Relaxed structures: Ni5Al3 with Ag on 5 of 15 Ni sites

The cell and atoms relaxed within their starting symmetry. The learned potential PET-MAD chose the sites of any additives.

The crystal (Ag5Al9Ni10), relaxed in r2SCAN:
{"group": "C2", "cell": {"a": 11.352, "b": 5.947, "c": 9.68, "beta": 107.34}, "sites": [["Ag", "2b", 0, 0.8962, 0.5], ["Ag", "4c", 0.1679, 0.1737, 0.6892], ["Ag", "4c", 0.2459, 0.4211, 0.4978], ["Al", "2a", 0, 0.1682, 0], ["Al", "4c", 0.0682, 0.1759, 0.308], ["Al", "4c", 0.0753, 0.6596, 0.2921], ["Al", "4c", 0.1696, 0.6547, 0.6987], ["Al", "4c", 0.2457, 0.6663, 0.0095], ["Ni", "2a", 0, 0.6653, 0], ["Ni", "2b", 0, 0.4445, 0.5], ["Ni", "4c", 0.0846, 0.9067, 0.8538], ["Ni", "4c", 0.086, 0.4251, 0.8582], ["Ni", "4c", 0.1552, 0.9358, 0.15], ["Ni", "4c", 0.1622, 0.3941, 0.1508]]}
